Relaxed structures: F-43m AlAs(110) on I-42m Cu2CdGeSe4(001)

3 cells of AlAs(110) on 2 of Cu2CdGeSe4(001), with [001] along [100]; the film is strained by +1.5% and −4.3% in the plane and +0.3% along its normal. The learned potential PET-MAD placed the film on the substrate, for up to three pairs of terminations. DFT then relaxed up to 6 Å on each side of the interface, with the rest of the substrate held and the rest of the film rigid, and the same atoms of each slab alone.

The interface (27 Al, 27 As, 8 Cd, 16 Cu, 8 Ge and 32 Se atoms), relaxed in r2SCAN+rVV10:
118
Lattice="5.754 0 0 0 11.5081 0 0 0 51.84" pbc="T T F"
Cu 2.879 0.012 6.558
Se 4.601 1.435 6.614
Se 1.166 4.33 6.612
Cu 2.879 5.766 6.558
Se 4.601 7.189 6.614
Se 1.166 10.084 6.612
Cd 2.874 2.876 8.066
Ge 5.753 5.752 8.14
Cd 2.874 8.63 8.066
Ge 5.753 11.506 8.14
Se 1.338 1.329 9.628
Se 4.413 4.424 9.627
Se 1.338 7.083 9.628
Se 4.413 10.178 9.627
Cu 2.877 0 10.877
Cu 0 2.877 10.877
Cu 2.877 5.754 10.877
Cu 0 8.631 10.877
Se 4.204 1.55 12.14
Se 1.55 4.204 12.14
Se 4.204 7.304 12.14
Se 1.55 9.958 12.14
Cd 0 0 13.636
Ge 2.877 2.877 13.636
Cd 0 5.754 13.636
Ge 2.877 8.631 13.636
Se 1.55 1.55 15.132
Se 4.204 4.204 15.132
Se 1.55 7.304 15.132
Se 4.204 9.958 15.132
Cu 2.877 0 16.396
Cu 0 2.877 16.396
Cu 2.877 5.754 16.396
Cu 0 8.631 16.396
Se 4.427 1.327 17.659
Se 1.327 4.427 17.659
Se 4.427 7.081 17.659
Se 1.327 10.181 17.659
Ge 0 0 19.155
Cd 2.877 2.877 19.155
Ge 0 5.754 19.155
Cd 2.877 8.631 19.155
Se 1.327 1.327 20.651
Se 4.427 4.427 20.651
Se 1.327 7.081 20.651
Se 4.427 10.181 20.651
Cu 2.908 0.032 21.92
Cu 5.734 2.86 21.897
Cu 2.842 5.723 21.93
Cu 0.017 8.644 21.892
Se 4.219 7.298 23.119
Se 1.531 9.998 23.146
Se 4.257 1.525 23.225
Se 1.5 4.176 23.19
Ge 2.894 8.648 24.576
Ge 2.909 2.899 24.659
Cd 5.737 5.794 24.719
Cd 5.718 11.392 24.79
Se 1.68 7.304 26.097
Se 1.672 1.438 26.228
Se 3.989 4.366 26.16
Se 4.052 9.931 26.198
Cu 5.659 2.895 26.703
Cu 0.197 8.823 27.132
As 0.272 10.629 28.799
As 0.011 6.762 28.882
Al 1.693 1.056 28.991
As 0.227 2.936 29.045
Al 1.453 8.627 29.364
Al 1.399 4.93 29.473
As 3.208 0.971 30.931
Al 4.725 10.592 30.89
Al 4.641 2.908 31.043
Al 4.659 6.75 31.036
As 3.216 8.683 31.009
As 3.179 4.846 31.082
Al 1.796 0.978 32.981
As 0.298 2.895 33.043
As 0.308 6.769 33.04
Al 1.788 8.695 33.024
As 0.281 10.59 32.988
Al 1.749 4.829 33.064
As 3.18 0.997 35.031
Al 4.655 2.914 35.031
As 3.18 4.833 35.031
Al 4.655 6.75 35.031
As 3.18 8.669 35.031
Al 4.655 10.586 35.031
Al 1.778 0.996 37.04
As 0.303 2.915 37.04
Al 1.778 4.832 37.04
As 0.303 6.751 37.04
Al 1.778 8.668 37.04
As 0.303 10.587 37.04
As 3.18 0.997 39.048
Al 4.655 2.914 39.049
As 3.18 4.833 39.048
Al 4.655 6.75 39.049
As 3.18 8.669 39.048
Al 4.655 10.586 39.049
Al 1.76 0.998 41.032
Al 1.76 4.834 41.032
Al 1.76 8.67 41.032
As 0.273 2.916 41.077
As 0.273 6.752 41.077
As 0.273 10.588 41.077
As 3.186 0.993 43.034
As 3.186 4.829 43.034
As 3.186 8.665 43.034
Al 4.672 2.911 43.162
Al 4.672 6.747 43.162
Al 4.672 10.583 43.162
Al 1.332 0.994 44.58
Al 1.332 4.83 44.58
Al 1.332 8.666 44.58
As 0.125 2.911 45.295
As 0.125 6.747 45.295
As 0.125 10.583 45.295

The strained slab of F-43m AlAs(110) alone (27 Al and 27 As atoms), relaxed in r2SCAN+rVV10:
54
Lattice="5.754 0 0 0 11.5081 0 0 0 30.24" pbc="T T F"
As 0.12 2.906 6.855
As 0.12 6.742 6.855
As 0.12 10.578 6.855
Al 1.338 0.988 7.566
Al 1.338 4.824 7.566
Al 1.337 8.66 7.567
Al 4.668 2.906 8.996
Al 4.668 6.742 8.996
Al 4.668 10.578 8.996
As 3.183 0.988 9.116
As 3.183 4.824 9.116
As 3.183 8.66 9.116
Al 1.759 0.989 11.123
As 0.269 2.907 11.076
Al 1.759 4.825 11.123
As 0.269 6.743 11.077
Al 1.759 8.661 11.123
As 0.269 10.579 11.077
As 3.173 0.989 13.109
Al 4.648 2.906 13.109
As 3.173 4.825 13.109
Al 4.648 6.742 13.109
As 3.173 8.661 13.109
Al 4.648 10.578 13.109
Al 1.771 0.988 15.118
As 0.296 2.907 15.118
Al 1.771 4.824 15.118
As 0.296 6.743 15.118
Al 1.771 8.66 15.118
As 0.296 10.579 15.118
As 3.173 0.989 17.127
Al 4.648 2.906 17.127
As 3.173 4.825 17.127
Al 4.648 6.742 17.127
As 3.173 8.661 17.127
Al 4.648 10.578 17.127
Al 1.754 0.99 19.11
Al 1.754 4.826 19.11
Al 1.754 8.662 19.11
As 0.266 2.908 19.155
As 0.266 6.744 19.155
As 0.266 10.58 19.155
As 3.179 0.985 21.112
As 3.179 4.821 21.112
As 3.179 8.657 21.112
Al 4.665 2.903 21.24
Al 4.665 6.739 21.24
Al 4.665 10.575 21.24
Al 1.325 0.987 22.658
Al 1.325 4.822 22.658
Al 1.325 8.659 22.658
As 0.118 2.903 23.373
As 0.118 6.739 23.373
As 0.118 10.575 23.373
